Relaxed surfaces of MgCdSi2P4 (I-4)

Miller indices refer to the conventional cell with roughly a = 5.7 Å, c = 10.3 Å. A slab's termination, or an adsorbate's site, needn't be the most stable one. Unless it was free, the lattice is the bulk crystal's, which may come from another functional.

A (100) slab (8 Cd, 8 Mg, 32 P and 16 Si atoms), relaxed in r2SCAN:
64
Lattice="10.3544 0 0 0 11.4038 0 0 0 25.8183" pbc="T T F"
P 4.007 0.98 6.908
P 8.331 0.908 7.244
P 6.996 10.511 7.391
P 6.795 4.389 7.546
Mg 8.724 5.981 8.334
Si 5.236 0.181 8.466
Si 8.04 8.58 8.5
Cd 3.215 2.532 8.607
Si 7.635 2.561 8.722
Mg 10.168 0.276 8.782
Si 5.716 5.49 9.071
Cd 2.518 8.628 9.431
P 6.418 7.433 9.779
P 9.152 3.894 9.857
P 6.248 1.46 10.042
P 3.884 4.61 9.978
P 9.257 9.72 10.032
P 4.084 10.331 10.111
P 1.036 6.864 10.224
P 1.4 1.494 10.287
Cd 7.797 5.617 11.379
Cd 7.833 11.402 11.397
Si 0.056 2.882 11.456
Si 2.577 5.726 11.48
Si 0.043 8.492 11.487
Si 2.623 11.401 11.471
Mg 5.008 2.929 11.591
Mg 5.202 8.625 11.649
P 1.39 9.905 12.627
P 1.31 4.293 12.674
P 8.997 7.367 12.846
P 9.108 1.697 12.907
P 3.931 6.856 12.911
P 3.82 1.186 12.973
P 6.487 4.26 13.144
P 6.567 10.052 13.192
Mg 10.186 5.624 14.228
Mg 0.025 11.332 14.169
Si 5.221 0.061 14.331
Si 7.755 2.827 14.339
Si 7.8 8.555 14.347
Cd 2.62 2.935 14.439
Si 5.233 5.671 14.363
Cd 2.656 8.555 14.421
P 6.577 7.059 15.532
P 6.214 1.689 15.594
P 9.261 9.626 15.707
P 9.061 3.943 15.84
P 1.071 7.093 15.777
P 4.079 10.237 15.786
P 1.241 1.12 16.039
P 3.975 4.659 15.961
Cd 7.695 11.329 16.387
Si 0.539 3.063 16.747
Mg 4.991 8.277 17.037
Si 2.458 5.992 17.097
Cd 8.392 6.021 17.211
Si 2.863 11.377 17.318
Si 0.059 8.372 17.352
Mg 3.547 2.572 17.484
P 1.618 4.163 18.272
P 1.819 9.446 18.427
P 3.154 7.644 18.574
P 9.184 7.573 18.911

A (103) slab (8 Cd, 8 Mg, 32 P and 16 Si atoms), relaxed in r2SCAN with the first 22 atoms held:
64
Lattice="10.3963 0 0 3.1273 10.9667 0 0 0 26.1906" pbc="T T F"
P 4.796 0.097 11.365
P 6.36 5.58 11.365
Cd 7.227 0.904 11.619
Cd 8.791 6.387 11.619
P 10.171 4.248 11.996
P 11.735 9.731 11.996
Mg 2.029 5.351 12.357
Mg 3.593 10.834 12.357
P 3.659 3.421 12.579
P 5.223 8.905 12.579
Si 5.664 4.314 13.095
Si 7.227 9.798 13.095
P 7.155 2.67 13.49
P 8.718 8.153 13.49
Si 9.298 3.278 13.833
Si 10.862 8.761 13.833
P 10.502 1.434 14.317
P 12.065 6.918 14.317
Cd 2.536 2.241 14.572
Cd 4.1 7.725 14.572
P 3.917 0.102 14.948
P 5.481 5.585 14.948
P 9.224 10.858 7.436
Si 4.193 0.932 7.888
P 7.213 6.227 7.907
P 10.62 4.259 8.239
P 12.676 9.747 8.317
Si 8.001 0.355 8.494
Cd 4.906 10.5 8.548
Si 9.313 6.042 8.624
Cd 2.597 4.828 8.938
P 6.27 8.013 8.924
P 4.344 2.885 9.005
Mg 6.532 4.157 9.291
Mg 8.229 9.493 9.402
P 8.221 2.233 9.568
P 9.996 7.765 9.718
Si 10.292 2.999 10.121
Si 12.079 8.519 10.126
P 1.4 1.322 10.457
P 3.08 6.799 10.471
Si 3.543 1.951 10.92
Si 5.245 7.414 10.861
Mg 6.175 1.233 15.343
Mg 7.731 6.668 15.334
P 9.4 4.78 15.548
P 10.91 10.274 15.486
Si 9.768 0.237 16.122
Si 11.383 5.79 16.18
P 3.917 9.493 16.38
P 2.52 4.123 16.533
Si 6.058 9.946 16.77
Si 4.699 4.787 16.875
Cd 8.378 3.155 17.245
P 6.908 7.909 17.342
P 5.848 2.836 17.448
Cd 9.725 9.005 17.505
Mg 1.429 2.227 17.827
Mg 3.07 7.68 17.926
Si 5.23 0.763 18.026
P 9.583 1.163 18.102
P 11.077 6.871 18.08
P 5.347 6.543 18.279
P 3.114 0.478 18.434

A (103) slab (8 Cd, 8 Mg, 32 P and 16 Si atoms), relaxed in r2SCAN with the first 22 atoms held:
64
Lattice="10.3963 0 0 3.1273 10.9667 0 0 0 26.1906" pbc="T T F"
P 4.796 0.097 11.365
P 6.36 5.58 11.365
Cd 7.227 0.904 11.619
Cd 8.791 6.387 11.619
P 10.171 4.248 11.996
P 11.735 9.731 11.996
Mg 2.029 5.351 12.357
Mg 3.593 10.834 12.357
P 3.659 3.421 12.579
P 5.223 8.905 12.579
Si 5.664 4.314 13.095
Si 7.227 9.798 13.095
P 7.155 2.67 13.49
P 8.718 8.153 13.49
Si 9.298 3.278 13.833
Si 10.862 8.761 13.833
P 10.502 1.434 14.317
P 12.065 6.918 14.317
Cd 2.536 2.241 14.572
Cd 4.1 7.725 14.572
P 3.917 0.102 14.948
P 5.481 5.585 14.948
P 9.224 10.862 7.425
Si 4.188 0.934 7.87
P 7.215 6.225 7.914
P 10.622 4.261 8.241
P 12.678 9.747 8.315
Si 7.994 0.351 8.492
Cd 4.911 10.509 8.535
Si 9.315 6.043 8.628
Cd 2.601 4.826 8.939
P 6.274 8.013 8.925
P 4.342 2.881 9.005
Mg 6.531 4.151 9.291
Mg 8.23 9.504 9.393
P 8.219 2.228 9.573
P 9.994 7.77 9.721
Si 10.289 2.997 10.119
Si 12.079 8.522 10.122
P 1.399 1.32 10.457
P 3.078 6.8 10.473
Si 3.542 1.949 10.917
Si 5.244 7.414 10.859
Mg 6.171 1.24 15.334
Mg 7.736 6.669 15.34
P 10.919 10.293 15.467
P 9.399 4.778 15.551
Si 9.772 0.243 16.118
Si 11.373 5.802 16.18
P 3.913 9.496 16.377
P 2.508 4.129 16.545
Si 6.055 9.942 16.774
Si 4.689 4.776 16.869
Cd 8.379 3.152 17.243
P 6.878 7.887 17.352
P 5.848 2.828 17.451
Cd 9.774 9.089 17.513
Mg 1.431 2.216 17.829
Mg 3.037 7.698 17.921
Si 5.225 0.754 18.022
P 9.58 1.159 18.103
P 11.045 6.898 18.074
P 5.3 6.549 18.261
P 3.114 0.468 18.444
